Relaxed structures from a DFT study of the aqueous cleavage of the Si-C bond of Si(OH)3-CH3 (a cluster model of a low-k organosilicate) by F⁻ with NH4⁺; 3 further explicit waters, its parts already together

They can include metastable forms and fragments. Learned potentials proposed many of the starting structures.

The reactants' complex (1 C, 1 F, 16 H, 1 N, 6 O and 1 Si atoms, singlet), relaxed in B3LYP-D4 in a continuum of water:
26
pbc="F F F"
O 0.836 0.533 -1.985
Si -0.662 0.74 -1.344
O -0.667 1.846 -0.125
O -1.13 -0.731 -0.73
C -1.789 1.311 -2.688
F 2.051 -0.644 1.829
N 0.957 -2.395 0.202
O 2.95 0.51 -0.313
O -2.2 -0.748 1.744
O -0.005 0.796 2.299
H 1.619 0.519 -1.37
H -0.394 1.546 0.778
H -1.649 -0.738 0.119
H -1.768 0.61 -3.537
H -2.826 1.377 -2.323
H -1.489 2.305 -3.057
H 1.433 -1.753 0.903
H 0.6 -3.233 0.67
H 1.623 -2.679 -0.523
H 0.166 -1.872 -0.235
H 0.828 0.244 2.176
H 3.218 1.416 -0.099
H -3.013 -0.237 1.875
H -1.474 -0.175 2.094
H 2.649 0.111 0.551
H 0.136 1.339 3.088

The products' complex (1 C, 1 F, 16 H, 1 N, 6 O and 1 Si atoms, singlet), relaxed in B3LYP-D4 in a continuum of water:
26
pbc="F F F"
O -1.065 -2.451 -0.685
Si 0.506 -2.352 -0.235
O 1.279 -1.027 -0.598
O 0.631 -2.679 1.379
C -1.496 0.555 1.55
F 1.191 -3.649 -0.963
N 1.94 0.804 1.214
O 0.252 0.894 -2.02
O 0.816 2.962 -0.305
O -2.163 -0.374 -2.028
H -1.487 -1.685 -1.156
H 0.684 0.126 -1.519
H 0.083 -3.391 1.742
H -0.932 -0.265 2.016
H -2.554 0.267 1.461
H -1.411 1.459 2.171
H 1.566 1.69 0.813
H 1.704 0.009 0.527
H 2.953 0.882 1.342
H 1.502 0.627 2.123
H 0.691 0.935 -2.883
H -1.085 0.755 0.552
H -0.02 3.299 0.051
H 0.555 2.29 -0.983
H -1.354 0.195 -2.087
H -2.784 0.127 -1.478

An intermediate (1 C, 1 F, 16 H, 1 N, 6 O and 1 Si atoms, singlet), relaxed in B3LYP-D4 in a continuum of water:
26
pbc="F F F"
O -0.216 -2.759 -0.811
Si 0.923 -1.645 -0.89
O 1.633 -1.307 -2.211
O 1.326 -0.946 0.477
C -1.616 0.326 -1.346
F -0.155 -0.948 2.415
N -0.731 1.592 1.75
O -1.476 -2.964 1.444
O 1.168 2.574 -0.092
O 2.172 1.356 -2.354
H -0.714 -2.908 0.067
H -1.823 -0.244 -0.429
H 0.728 -0.986 1.33
H -2.254 1.221 -1.367
H -0.566 0.657 -1.362
H -1.825 -0.298 -2.226
H -1.664 1.658 1.329
H -0.013 1.898 1.051
H -0.551 0.598 2.05
H -0.695 2.211 2.566
H -1.268 -3.772 1.937
H -1.036 -2.222 1.945
H 1.939 2.944 0.364
H 1.537 2.104 -0.881
H 3.129 1.489 -2.419
H 2.048 0.371 -2.336

An intermediate (1 C, 1 F, 16 H, 1 N, 6 O and 1 Si atoms, singlet), relaxed in B3LYP-D4 in a continuum of water:
26
pbc="F F F"
O 1.405 -2.669 -1.554
Si 0.649 -1.366 -0.799
O 0.063 -0.112 -1.796
O -0.918 -2.157 -0.818
C 0.669 -1.176 1.066
F 2.279 -0.483 -0.873
N -1.808 1.361 -0.28
O 2.466 1.855 0.401
O -2.876 -1.096 0.692
O 0.048 2.705 1.386
H 2.343 -2.505 -1.73
H 0.759 0.507 -2.063
H -1.265 -2.333 -1.704
H 1.679 -1.321 1.477
H 0.353 -0.155 1.336
H -0.018 -1.877 1.563
H -1.207 1.886 0.395
H -2.472 1.997 -0.732
H -1.185 0.916 -0.989
H -2.317 0.592 0.205
H 2.417 1.001 -0.091
H 2.839 2.49 -0.23
H -2.16 -1.549 0.165
H -2.689 -1.319 1.616
H 0.923 2.39 1.045
H 0.024 2.418 2.312
